Relaxed structures from a DFT study of As on S's site in free-standing monolayer 1T-HfS2

They can include metastable forms and reference structures, such as a clean host or a free molecule. Learned potentials proposed many of the starting structures, and made any amorphous part.

A slab (AsHf36S71, charge +2, net moment 1 μB), relaxed in r2SCAN+rVV10:
108
Lattice="21.7999 0 0 -10.8999 18.8793 0 0 0 19" pbc="T T F"
S 1.892 1.077 7.733
S 19.95 1.117 7.779
S 10.935 16.618 7.796
S 5.55 1.09 7.891
S 16.302 1.094 7.949
S 3.724 4.245 7.908
S 18.023 4.301 7.898
S 7.254 16.746 7.894
S 9.116 1.072 8.013
S 12.707 1.082 8.022
S 0.005 4.143 7.955
S 7.335 4.243 8.021
S 1.83 7.325 8.035
S 1.809 13.608 8.031
S 5.452 13.593 8.009
S 9.101 13.564 8.024
S -7.284 16.746 7.972
S -3.626 16.762 8.002
S -0.002 16.775 8.015
S 3.616 16.772 7.972
S 10.922 4.234 8.084
S 14.512 4.24 8.079
S -1.843 7.34 8.058
S 5.468 7.338 8.072
S 9.111 7.357 8.119
S 16.323 7.366 8.123
S -3.657 10.475 8.109
S -0.006 10.468 8.059
S 3.64 10.459 8.059
S 7.285 10.457 8.086
S 10.918 10.477 8.141
S -5.471 13.601 8.089
S -1.827 13.61 8.053
S 12.724 13.571 8.062
S 12.721 7.365 8.156
S 14.521 10.492 8.157
Hf 10.886 18.8 8.891
Hf 19.765 3.262 9.112
Hf 3.736 0.04 9.198
Hf 1.965 3.165 9.178
Hf 7.239 18.86 9.28
Hf 5.537 3.168 9.388
Hf 0.004 6.275 9.427
Hf 12.701 15.633 9.35
Hf -5.433 15.735 9.45
Hf 1.815 15.719 9.442
Hf 5.437 15.718 9.382
Hf 9.058 15.709 9.351
Hf -3.583 18.871 9.415
Hf 0.017 18.869 9.45
Hf 3.624 18.86 9.398
Hf 9.112 3.15 9.489
Hf 12.697 3.148 9.511
Hf 16.267 3.136 9.476
Hf 3.656 6.319 9.491
Hf 7.289 6.306 9.53
Hf -3.665 6.36 9.536
Hf -1.804 9.443 9.503
Hf 1.813 9.43 9.485
Hf 5.456 9.445 9.513
Hf -3.621 12.59 9.515
Hf 0.005 12.58 9.491
Hf 3.627 12.575 9.469
Hf 7.255 12.579 9.475
Hf -1.806 15.724 9.456
Hf 10.907 6.301 9.58
Hf 14.519 6.303 9.588
Hf 9.083 9.432 9.569
Hf 12.713 9.441 9.617
Hf -5.46 9.457 9.579
Hf -7.247 12.576 9.595
Hf 10.872 12.557 9.56
S 9.176 17.916 10.609
S 3.641 2.079 10.72
S 18.279 2.091 10.723
S -9.179 18.134 10.733
S -1.804 5.093 10.796
S 1.802 5.083 10.799
S 7.285 14.735 10.839
S 5.509 17.847 10.79
S -5.501 17.891 10.791
S 7.254 2.083 10.867
S 10.903 2.072 10.925
S 14.556 2.056 10.906
S 5.442 5.196 10.895
S 16.376 5.201 10.946
S 0.008 8.321 10.908
S 3.62 8.357 10.936
S -1.803 11.531 10.942
S 1.822 11.522 10.918
S 5.445 11.548 10.926
S -3.643 14.719 10.913
S 0.008 14.691 10.9
S 3.658 14.701 10.867
S -7.317 14.777 10.899
S 10.895 14.777 10.855
S -1.821 17.835 10.881
S 1.842 17.826 10.87
S 9.074 5.218 10.966
S 12.719 5.215 10.996
S -3.606 8.377 10.984
S 7.25 8.385 10.977
S 10.886 8.39 11.027
S 14.546 8.39 11.032
S -5.431 11.561 11.006
S 9.057 11.568 10.975
S 12.704 11.574 11.015
As 0.641 1.225 11.267

A slab (AsHf36S71, net moment 1 μB), relaxed in r2SCAN+rVV10:
108
Lattice="21.7999 0 0 -10.8999 18.8793 0 0 0 19" pbc="T T F"
S 5.439 1.045 8.004
S 9.082 1.049 7.979
S 12.72 1.049 7.979
S 16.363 1.045 8.006
S 3.659 4.21 8.005
S 7.272 4.196 7.987
S 10.901 4.197 7.98
S 14.53 4.196 7.989
S 18.143 4.21 8.007
S -1.813 7.337 7.997
S 1.814 7.337 7.997
S 5.454 7.347 7.987
S 9.085 7.344 7.982
S 12.716 7.344 7.983
S 16.346 7.347 7.989
S -3.634 10.488 7.98
S 0.001 10.487 7.977
S 3.636 10.488 7.979
S 7.27 10.489 7.984
S 10.901 10.49 7.987
S 14.532 10.489 7.985
S -5.453 13.636 7.984
S -1.818 13.635 7.974
S 1.819 13.635 7.973
S 5.454 13.637 7.984
S 9.084 13.632 7.999
S 12.718 13.632 7.999
S -7.273 16.789 8.011
S -3.637 16.782 7.982
S 0.001 16.782 7.973
S 3.639 16.782 7.982
S 7.274 16.789 8.012
S 10.901 16.753 8.028
S 1.79 1.054 8.073
S 20.011 1.056 8.077
S 0 4.175 8.052
Hf 7.272 -0.001 9.42
Hf 10.901 0 9.412
Hf 14.53 -0.001 9.421
Hf 5.463 3.146 9.44
Hf 9.086 3.148 9.417
Hf 12.713 3.147 9.419
Hf 16.334 3.149 9.441
Hf -3.642 6.307 9.44
Hf 3.645 6.307 9.439
Hf 7.273 6.295 9.422
Hf 10.901 6.294 9.419
Hf 14.529 6.297 9.424
Hf -5.452 9.442 9.421
Hf -1.818 9.445 9.417
Hf 1.819 9.445 9.416
Hf 5.454 9.443 9.42
Hf 9.084 9.438 9.422
Hf 12.716 9.439 9.422
Hf -7.265 12.582 9.426
Hf -3.632 12.587 9.415
Hf 0.001 12.588 9.409
Hf 3.634 12.587 9.414
Hf 7.267 12.582 9.425
Hf 10.9 12.579 9.433
Hf -5.446 15.729 9.424
Hf -1.815 15.732 9.41
Hf 1.816 15.732 9.41
Hf 5.448 15.729 9.425
Hf 1.863 3.18 9.458
Hf 19.934 3.18 9.464
Hf 0.002 6.308 9.453
Hf -9.075 15.716 9.457
Hf 9.076 15.718 9.457
Hf 10.902 18.817 9.487
Hf -7.255 18.874 9.473
Hf 7.257 18.874 9.475
S 0.001 14.684 10.847
S 3.676 2.099 10.893
S 7.285 2.093 10.863
S 10.9 2.094 10.853
S 14.516 2.093 10.865
S 18.124 2.1 10.895
S 9.088 5.244 10.857
S 12.713 5.244 10.858
S -1.832 5.286 10.891
S 1.833 5.284 10.889
S 5.463 5.253 10.869
S 16.337 5.253 10.871
S -3.635 8.409 10.864
S 0.001 8.412 10.867
S 3.637 8.408 10.862
S 7.269 8.393 10.859
S 10.9 8.389 10.858
S 14.532 8.393 10.86
S -5.443 11.538 10.858
S -1.813 11.543 10.851
S 1.815 11.543 10.851
S 5.445 11.537 10.857
S 9.08 11.53 10.865
S 12.72 11.53 10.865
S -7.248 14.668 10.874
S -3.624 14.682 10.854
S 3.626 14.681 10.854
S 7.249 14.668 10.874
S 10.901 14.664 10.885
S -9.052 17.792 10.908
S -5.428 17.82 10.876
S -1.811 17.827 10.851
S 1.812 17.826 10.852
S 5.429 17.819 10.878
S 9.054 17.791 10.908
As 0.002 2.101 11.027

A slab (AsHf36S71, net moment 1 μB), relaxed in r2SCAN+rVV10:
108
Lattice="21.7999 0 0 -10.8999 18.8793 0 0 0 19" pbc="T T F"
S 19.974 1.021 7.916
S 16.341 1.05 7.949
S 0.014 4.213 7.909
S 3.654 4.212 7.924
S 7.277 4.196 7.944
S 18.168 4.196 7.944
S 1.818 7.356 7.92
S 5.468 7.354 7.926
S -0.011 10.494 7.948
S 3.634 10.495 7.931
S 7.28 10.488 7.94
S 1.807 13.638 7.946
S 5.448 13.632 7.936
S 9.09 13.622 7.95
S 3.624 16.783 7.945
S 7.259 16.77 7.933
S 5.442 1.049 7.954
S 1.8 1.054 7.969
S 9.079 1.051 7.958
S 12.712 1.054 7.959
S 10.91 4.198 7.965
S 14.542 4.199 7.975
S -1.828 7.345 7.958
S 9.102 7.343 7.952
S 12.733 7.342 7.982
S 16.359 7.336 7.987
S -3.643 10.489 7.978
S 10.917 10.487 7.969
S 14.541 10.488 7.989
S -5.459 13.636 7.983
S -1.83 13.637 7.965
S 12.721 13.639 7.98
S -7.279 16.783 7.976
S -3.645 16.782 7.966
S -0.011 16.784 7.957
S 10.895 16.768 7.957
Hf -1.793 3.125 9.315
Hf 3.626 0.011 9.401
Hf 7.261 0.007 9.395
Hf 10.896 0.001 9.394
Hf 12.721 3.145 9.405
Hf 16.361 3.135 9.399
Hf 1.818 3.178 9.358
Hf 5.448 3.158 9.379
Hf 9.083 3.15 9.393
Hf -3.618 6.283 9.413
Hf 0.014 6.3 9.366
Hf 3.639 6.302 9.353
Hf 7.272 6.3 9.374
Hf 10.906 6.293 9.405
Hf 14.543 6.287 9.425
Hf -5.445 9.436 9.427
Hf -1.812 9.44 9.397
Hf 1.821 9.445 9.369
Hf 5.453 9.443 9.366
Hf 9.086 9.441 9.389
Hf 12.72 9.438 9.421
Hf -7.268 12.587 9.427
Hf -3.635 12.589 9.413
Hf -0.002 12.588 9.389
Hf 3.632 12.587 9.375
Hf 7.265 12.586 9.376
Hf 10.895 12.585 9.406
Hf -5.458 15.74 9.41
Hf -1.823 15.736 9.4
Hf 1.811 15.732 9.385
Hf 5.444 15.727 9.374
Hf 9.072 15.731 9.381
Hf 12.706 15.734 9.418
Hf 3.63 18.875 9.387
Hf 7.26 18.867 9.375
Hf 10.87 18.874 9.38
S 3.628 2.118 10.816
S 7.261 2.107 10.825
S 10.898 2.097 10.834
S 14.543 2.089 10.833
S 18.203 2.09 10.804
S -1.778 5.196 10.809
S 9.078 5.248 10.827
S 12.718 5.238 10.848
S 16.369 5.228 10.846
S 1.831 5.282 10.799
S 5.449 5.258 10.806
S -3.615 8.379 10.849
S 0.013 8.389 10.814
S 3.639 8.398 10.8
S 7.263 8.393 10.814
S 10.895 8.39 10.842
S -1.81 11.537 10.837
S 1.819 11.536 10.814
S 5.447 11.536 10.809
S 9.074 11.536 10.829
S -3.636 14.69 10.844
S -0.001 14.685 10.828
S 3.63 14.681 10.815
S 7.254 14.676 10.815
S 10.884 14.684 10.838
S -5.457 17.843 10.838
S -1.822 17.836 10.833
S 1.814 17.828 10.826
S 5.446 17.823 10.815
S 9.051 17.81 10.816
S -9.104 17.854 10.836
S 14.539 8.386 10.861
S -5.446 11.538 10.859
S 12.711 11.538 10.854
S -7.273 14.693 10.855
As 0.053 2.093 11.091

A slab (AsHf36S71, net moment 1 μB), relaxed in r2SCAN+rVV10:
108
Lattice="21.7999 0 0 -10.8999 18.8793 0 0 0 19" pbc="T T F"
S 1.899 1.104 7.852
S 19.892 1.143 7.889
S 10.951 16.706 7.911
S 7.232 16.764 7.936
S 5.476 1.066 8.021
S 16.305 1.088 8.041
S 7.358 4.237 8.019
S 3.719 4.262 7.952
S 5.484 7.367 8.03
S 7.291 10.47 8.046
S 12.748 13.511 8.015
S 5.431 13.612 8
S 9.106 13.574 8.012
S 3.589 16.783 8.028
S 9.077 1.048 8.085
S 12.695 1.067 8.077
S -0.021 4.193 8.068
S 10.944 4.21 8.102
S 14.56 4.213 8.148
S 18.175 4.202 8.141
S 1.801 7.352 8.058
S 9.145 7.357 8.069
S -0.03 10.485 8.117
S 3.621 10.484 8.054
S 10.947 10.467 8.113
S -1.849 13.634 8.126
S 1.78 13.629 8.074
S -7.322 16.831 8.149
S -3.672 16.782 8.123
S -0.039 16.782 8.094
S -1.838 7.327 8.167
S 12.768 7.344 8.162
S 16.385 7.324 8.196
S -3.644 10.478 8.185
S 14.562 10.471 8.186
S -5.466 13.632 8.17
Hf 21.743 0.025 9.058
Hf 1.892 3.193 9.326
Hf 12.694 15.507 9.305
Hf 5.492 3.195 9.401
Hf 7.254 12.589 9.441
Hf 5.426 15.72 9.415
Hf 9.055 15.732 9.369
Hf 7.234 18.844 9.4
Hf 7.274 0.026 9.539
Hf 10.898 0.004 9.527
Hf 3.641 0.126 9.458
Hf 19.946 3.129 9.475
Hf 9.099 3.16 9.512
Hf 0.032 6.29 9.534
Hf 3.673 6.325 9.459
Hf 7.297 6.308 9.479
Hf 1.823 9.444 9.513
Hf 9.084 9.42 9.519
Hf 5.461 9.454 9.479
Hf 10.849 12.523 9.542
Hf 3.621 12.584 9.482
Hf 1.797 15.731 9.5
Hf 3.62 18.87 9.477
Hf 12.718 3.144 9.554
Hf 16.338 3.119 9.575
Hf 10.924 6.292 9.56
Hf 14.548 6.276 9.63
Hf -5.431 9.414 9.639
Hf -1.801 9.436 9.592
Hf 12.728 9.421 9.616
Hf -7.222 12.53 9.633
Hf -3.627 12.595 9.593
Hf -0.007 12.589 9.551
Hf -1.838 15.743 9.557
Hf -5.477 15.762 9.574
Hf -3.615 6.287 9.656
S 9.115 17.84 10.704
S 3.712 2.211 10.846
S 7.279 14.707 10.845
S 10.905 14.746 10.848
S 18.215 2.02 10.916
S 7.264 2.14 10.923
S 1.873 5.203 10.88
S 5.476 5.266 10.894
S 3.656 8.388 10.923
S 7.265 8.402 10.935
S 5.459 11.551 10.907
S -7.377 14.738 10.949
S 3.65 14.691 10.902
S 1.821 17.824 10.941
S 5.47 17.809 10.875
S -5.532 17.901 10.949
S 10.898 2.096 10.969
S 14.541 2.053 10.977
S -1.738 5.131 11.002
S 12.712 5.224 11.03
S 9.078 5.251 10.955
S 0.039 8.369 10.986
S 10.881 8.39 11.003
S -1.805 11.543 11.018
S 1.834 11.539 10.96
S 12.687 11.549 11.013
S 9.052 11.556 10.958
S -3.666 14.716 11.012
S -0.001 14.697 10.972
S -1.836 17.852 10.984
S -9.393 18.632 11.011
As 0.343 1.792 11.148
S 16.371 5.195 11.051
S -3.597 8.376 11.071
S 14.538 8.381 11.065
S -5.443 11.545 11.079

A slab (AsHf36S71, charge +1), relaxed in r2SCAN+rVV10:
108
Lattice="21.7999 0 0 -10.8999 18.8793 0 0 0 19" pbc="T T F"
S 1.907 1.103 7.849
S 19.889 1.148 7.906
S 10.953 16.703 7.911
S 7.23 16.765 7.945
S 5.482 1.065 8.037
S 7.363 4.237 8.036
S 3.723 4.262 7.961
S 5.485 7.366 8.044
S 12.75 13.508 8.045
S 5.429 13.612 8.019
S 9.109 13.571 8.027
S 3.588 16.787 8.044
S 9.079 1.049 8.105
S 12.695 1.07 8.107
S 16.301 1.092 8.061
S -0.025 4.192 8.083
S 10.947 4.213 8.129
S 1.801 7.352 8.077
S 9.148 7.357 8.101
S -0.032 10.484 8.136
S 3.62 10.483 8.068
S 7.295 10.467 8.063
S 10.949 10.468 8.14
S 1.778 13.628 8.089
S -3.67 16.783 8.14
S -0.04 16.784 8.112
S 14.559 4.216 8.178
S 18.17 4.206 8.164
S -1.843 7.328 8.19
S 12.768 7.346 8.195
S 16.382 7.324 8.236
S -3.648 10.477 8.21
S 14.561 10.473 8.217
S -5.469 13.628 8.193
S -1.85 13.634 8.152
S -7.319 16.831 8.154
Hf 21.751 0.026 9.048
Hf 1.891 3.189 9.328
Hf 12.693 15.517 9.311
Hf 5.488 3.193 9.409
Hf 5.426 15.72 9.425
Hf 9.055 15.735 9.378
Hf 7.236 18.845 9.408
Hf 10.897 0.004 9.548
Hf 3.64 0.124 9.46
Hf 19.942 3.13 9.49
Hf 9.096 3.159 9.534
Hf 0.035 6.289 9.548
Hf 3.672 6.321 9.471
Hf 7.291 6.304 9.496
Hf 1.824 9.441 9.527
Hf 9.081 9.418 9.541
Hf 5.459 9.452 9.493
Hf 3.621 12.583 9.495
Hf 7.251 12.59 9.45
Hf 1.797 15.731 9.516
Hf 3.62 18.869 9.498
Hf 7.273 0.029 9.556
Hf 12.716 3.143 9.582
Hf 16.335 3.117 9.602
Hf 10.921 6.29 9.588
Hf -1.799 9.436 9.612
Hf 12.726 9.422 9.647
Hf 10.847 12.527 9.564
Hf -3.625 12.598 9.613
Hf -0.005 12.589 9.568
Hf -1.836 15.745 9.574
Hf -5.474 15.765 9.588
Hf -3.613 6.287 9.684
Hf 14.546 6.275 9.662
Hf -5.431 9.415 9.667
Hf -7.224 12.535 9.662
S 9.122 17.845 10.704
S 18.219 2.014 10.932
S 7.259 2.139 10.939
S 3.712 2.206 10.852
S 1.872 5.198 10.888
S 5.473 5.263 10.902
S 3.656 8.386 10.936
S 5.459 11.553 10.918
S 3.652 14.691 10.913
S 7.28 14.708 10.853
S 10.907 14.755 10.858
S 5.475 17.807 10.879
S 14.541 2.05 11.001
S 10.897 2.094 10.992
S -1.736 5.129 11.011
S 9.073 5.252 10.977
S 0.042 8.367 11.001
S 7.263 8.4 10.952
S 10.878 8.391 11.029
S -1.803 11.546 11.036
S 1.836 11.538 10.967
S 9.048 11.56 10.966
S 12.684 11.558 11.038
S -7.381 14.748 10.962
S -3.665 14.719 11.028
S 0 14.697 10.987
S 1.822 17.823 10.958
S -5.534 17.902 10.958
S -1.836 17.852 10.994
S -9.389 18.616 11.006
S 12.71 5.223 11.05
S 16.372 5.195 11.076
S -3.596 8.377 11.096
S 14.539 8.383 11.094
S -5.44 11.548 11.092
As 0.355 1.776 11.151

A slab (AsHf36S71, charge +1), relaxed in r2SCAN+rVV10:
108
Lattice="21.7999 0 0 -10.8999 18.8793 0 0 0 19" pbc="T T F"
S 18.172 4.192 7.921
S 19.99 0.89 8.013
S 12.691 1.046 8.007
S 16.333 1.028 7.978
S 10.909 4.189 8.027
S 14.551 4.18 7.996
S 0.141 4.268 8.014
S 9.107 7.336 8.03
S 12.735 7.331 8.01
S 16.372 7.335 7.996
S -1.807 7.367 7.978
S 1.867 7.381 8.014
S 5.505 7.372 8.016
S -3.644 10.512 8.006
S -0.009 10.516 7.985
S 3.649 10.503 7.993
S 7.29 10.475 8.002
S 10.918 10.471 8.03
S 14.544 10.485 8.027
S 1.794 13.649 7.987
S 5.446 13.615 7.993
S 9.085 13.573 8.015
S -1.849 13.665 8.019
S 7.258 16.718 8.014
S -0.041 16.795 8.019
S 3.605 16.776 7.986
S 9.031 1.051 8.061
S 7.284 4.198 8.078
S 3.749 4.269 8.063
S 12.723 13.619 8.077
S -5.478 13.68 8.061
S 10.894 16.645 8.063
S -3.695 16.817 8.089
S 5.311 1.034 8.217
S -7.322 16.91 8.217
S 1.509 1.227 8.73
Hf -1.779 3.125 9.23
Hf 12.732 3.144 9.448
Hf 16.374 3.133 9.419
Hf -3.609 6.279 9.419
Hf 14.561 6.277 9.428
Hf -0.013 6.372 9.412
Hf -5.44 9.428 9.448
Hf -1.825 9.469 9.429
Hf 1.808 9.491 9.414
Hf 5.479 9.484 9.447
Hf 7.243 12.539 9.447
Hf -0.02 12.611 9.432
Hf 3.608 12.601 9.416
Hf 1.785 15.738 9.432
Hf 5.401 15.715 9.414
Hf 3.604 18.871 9.429
Hf 7.192 18.852 9.411
Hf 7.256 0.021 9.533
Hf 10.888 0.005 9.463
Hf 9.107 3.157 9.491
Hf 7.32 6.306 9.498
Hf 10.934 6.286 9.46
Hf 3.731 6.453 9.478
Hf 9.112 9.423 9.472
Hf 12.74 9.414 9.46
Hf 10.915 12.534 9.498
Hf -3.644 12.594 9.463
Hf 14.536 12.562 9.49
Hf 8.994 15.568 9.478
Hf -5.473 15.732 9.533
Hf -1.843 15.748 9.476
Hf 5.506 3.174 9.583
Hf 2.019 3.532 9.601
Hf 12.72 15.67 9.583
Hf 10.666 18.512 9.6
Hf 3.631 0.001 9.847
As 0.274 1.939 10.761
S 18.257 2.1 10.796
S -1.774 5.165 10.796
S 10.933 2.097 10.903
S 14.571 2.089 10.862
S 12.754 5.235 10.884
S 16.394 5.219 10.853
S 5.483 5.333 10.945
S 9.122 5.257 10.923
S -3.607 8.363 10.862
S -0.002 8.439 10.865
S 7.278 8.42 10.903
S 10.924 8.377 10.902
S 14.56 8.363 10.884
S 3.643 8.479 10.905
S -5.433 11.51 10.903
S -1.819 11.548 10.88
S 9.064 11.514 10.903
S 12.725 11.498 10.923
S 1.804 11.564 10.866
S 5.427 11.551 10.888
S 7.195 14.631 10.905
S 10.839 14.611 10.944
S -3.638 14.682 10.927
S -0.011 14.691 10.886
S 3.604 14.682 10.866
S -1.818 17.835 10.927
S 1.807 17.827 10.88
S 5.408 17.808 10.865
S 7.323 2.115 10.974
S 1.836 5.473 10.999
S -7.253 14.627 10.973
S 8.895 17.7 10.999
S 3.725 2.242 11.075
S -9.162 17.68 11.075
S -5.418 17.812 11.079

A slab (AsHf36S71, charge +1), relaxed in HSE06:
108
Lattice="21.8967 0 0 -10.9484 18.9631 0 0 0 19" pbc="T T F"
S 18.256 4.208 7.926
S 20.079 0.891 8.017
S 16.404 1.033 7.98
S 12.746 1.051 8.008
S 10.957 4.207 8.028
S 14.616 4.198 7.998
S 0.146 4.286 8.023
S -1.815 7.4 7.981
S 1.875 7.414 8.017
S 5.53 7.407 8.017
S 9.147 7.368 8.031
S 12.792 7.363 8.011
S 16.445 7.366 7.997
S 3.664 10.55 7.993
S 7.322 10.522 8.002
S 10.965 10.517 8.03
S 14.608 10.53 8.027
S -3.66 10.559 8.008
S -0.01 10.564 7.987
S 9.123 13.631 8.015
S -1.858 13.726 8.02
S 1.8 13.71 7.987
S 5.468 13.676 7.992
S 7.289 16.793 8.014
S -0.043 16.87 8.021
S 3.619 16.851 7.986
S 9.07 1.056 8.062
S 7.316 4.218 8.079
S 3.765 4.292 8.069
S -5.503 13.741 8.061
S 12.778 13.679 8.076
S 10.938 16.718 8.065
S -3.712 16.893 8.09
S 5.332 1.038 8.221
S -7.356 16.988 8.22
S 1.499 1.244 8.752
Hf -1.784 3.136 9.233
Hf 16.447 3.147 9.418
Hf 12.789 3.157 9.446
Hf -3.625 6.306 9.418
Hf 14.626 6.305 9.426
Hf -0.013 6.402 9.412
Hf -5.464 9.469 9.445
Hf -1.833 9.512 9.428
Hf 1.815 9.535 9.41
Hf 5.503 9.528 9.444
Hf 7.274 12.595 9.443
Hf -0.021 12.668 9.429
Hf 3.623 12.658 9.412
Hf 1.792 15.808 9.429
Hf 5.424 15.785 9.41
Hf 7.222 18.935 9.41
Hf 3.618 18.955 9.428
Hf 7.287 0.021 9.531
Hf 10.934 0.005 9.461
Hf 9.148 3.171 9.487
Hf 7.352 6.335 9.496
Hf 10.983 6.314 9.457
Hf 3.75 6.487 9.478
Hf 9.152 9.465 9.469
Hf 12.796 9.456 9.456
Hf 10.963 12.589 9.494
Hf 14.601 12.616 9.485
Hf -3.661 12.651 9.461
Hf 9.031 15.635 9.474
Hf -5.499 15.803 9.53
Hf -1.853 15.819 9.474
Hf 5.533 3.19 9.582
Hf 2.031 3.555 9.607
Hf 12.776 15.738 9.578
Hf 10.709 18.591 9.602
Hf 3.644 0.003 9.848
As 0.287 1.94 10.773
S 18.338 2.109 10.791
S -1.782 5.187 10.791
S 16.466 5.242 10.848
S 10.98 2.106 10.897
S 14.634 2.098 10.857
S 9.163 5.28 10.917
S 12.811 5.259 10.878
S 5.508 5.358 10.939
S -3.624 8.401 10.856
S 10.972 8.415 10.896
S 14.624 8.4 10.877
S -0.002 8.478 10.86
S 3.66 8.521 10.9
S 7.31 8.458 10.897
S 12.782 11.549 10.915
S -5.458 11.561 10.896
S -1.828 11.6 10.874
S 1.811 11.616 10.86
S 5.45 11.603 10.881
S 9.104 11.565 10.896
S -3.656 14.749 10.921
S 3.619 14.747 10.859
S 7.225 14.695 10.898
S 10.887 14.676 10.936
S -0.013 14.756 10.88
S -1.828 17.915 10.922
S 1.813 17.906 10.875
S 5.43 17.886 10.859
S 7.356 2.124 10.968
S 1.846 5.505 10.998
S -7.287 14.691 10.965
S 8.929 17.774 10.995
S 3.742 2.254 11.07
S -9.206 17.756 11.067
S -5.445 17.892 11.074

A slab (AsHf36S71, net moment 1 μB), relaxed in HSE06:
108
Lattice="21.8967 0 0 -10.9484 18.9631 0 0 0 19" pbc="T T F"
S 20.067 1.017 7.901
S 12.767 1.056 7.943
S 16.417 1.051 7.932
S 0.027 4.231 7.898
S 3.673 4.234 7.931
S 7.306 4.216 7.946
S 18.249 4.213 7.918
S -1.829 7.376 7.941
S 1.832 7.388 7.919
S 5.493 7.386 7.931
S 9.137 7.375 7.947
S -0.005 10.54 7.937
S 3.653 10.539 7.931
S 7.309 10.533 7.939
S -1.835 13.699 7.95
S 1.818 13.697 7.937
S 5.473 13.69 7.932
S 9.128 13.682 7.944
S 7.292 16.842 7.926
S -0.011 16.858 7.945
S 3.641 16.854 7.933
S 1.801 1.064 7.981
S 5.462 1.056 7.957
S 9.117 1.056 7.951
S 10.955 4.215 7.951
S 14.606 4.214 7.95
S 12.785 7.374 7.959
S 16.434 7.368 7.96
S -3.655 10.537 7.956
S 10.96 10.534 7.956
S 14.604 10.535 7.965
S -5.482 13.7 7.964
S 12.775 13.702 7.967
S 10.943 16.841 7.953
S -7.313 16.863 7.971
S -3.662 16.86 7.956
Hf -1.803 3.14 9.276
Hf 3.64 0.012 9.401
Hf 7.293 0.006 9.386
Hf 10.945 0.001 9.379
Hf 16.434 3.149 9.373
Hf 1.831 3.201 9.36
Hf 5.475 3.171 9.382
Hf 9.125 3.164 9.384
Hf 12.778 3.159 9.382
Hf -3.634 6.311 9.386
Hf 0.014 6.328 9.354
Hf 3.658 6.333 9.356
Hf 7.306 6.327 9.374
Hf 10.956 6.32 9.387
Hf 14.608 6.315 9.391
Hf -5.469 9.478 9.395
Hf -1.82 9.482 9.376
Hf 1.83 9.487 9.362
Hf 5.478 9.485 9.367
Hf 9.127 9.482 9.38
Hf 12.778 9.479 9.396
Hf -7.3 12.642 9.401
Hf -3.651 12.644 9.39
Hf -0.003 12.644 9.374
Hf 3.648 12.642 9.367
Hf 7.298 12.64 9.371
Hf 10.945 12.639 9.391
Hf -5.482 15.809 9.395
Hf -1.831 15.806 9.384
Hf 1.819 15.802 9.37
Hf 5.469 15.796 9.362
Hf 9.112 15.797 9.372
Hf 12.764 15.801 9.408
Hf 10.913 18.948 9.375
Hf 3.646 18.959 9.366
Hf 7.291 18.951 9.361
S 3.646 2.127 10.814
S 7.299 2.114 10.817
S 10.953 2.107 10.814
S 14.61 2.1 10.806
S 18.29 2.105 10.773
S -1.789 5.211 10.778
S 1.835 5.31 10.794
S 5.476 5.282 10.805
S 9.126 5.271 10.815
S 12.781 5.262 10.82
S 16.441 5.252 10.813
S -3.634 8.414 10.818
S 0.008 8.426 10.797
S 3.653 8.438 10.796
S 7.3 8.432 10.808
S 10.95 8.426 10.821
S 14.606 8.421 10.827
S -5.47 11.585 10.828
S -1.821 11.587 10.813
S 1.825 11.589 10.801
S 5.471 11.59 10.802
S 9.118 11.587 10.815
S 12.772 11.586 10.828
S 3.645 14.748 10.8
S 7.285 14.742 10.804
S 10.933 14.746 10.823
S -7.303 14.752 10.834
S -3.652 14.752 10.822
S -0.002 14.75 10.809
S -9.148 17.928 10.827
S -5.479 17.918 10.826
S -1.828 17.914 10.815
S 1.824 17.908 10.805
S 5.469 17.904 10.796
S 9.086 17.887 10.805
As 0.056 2.098 11.102
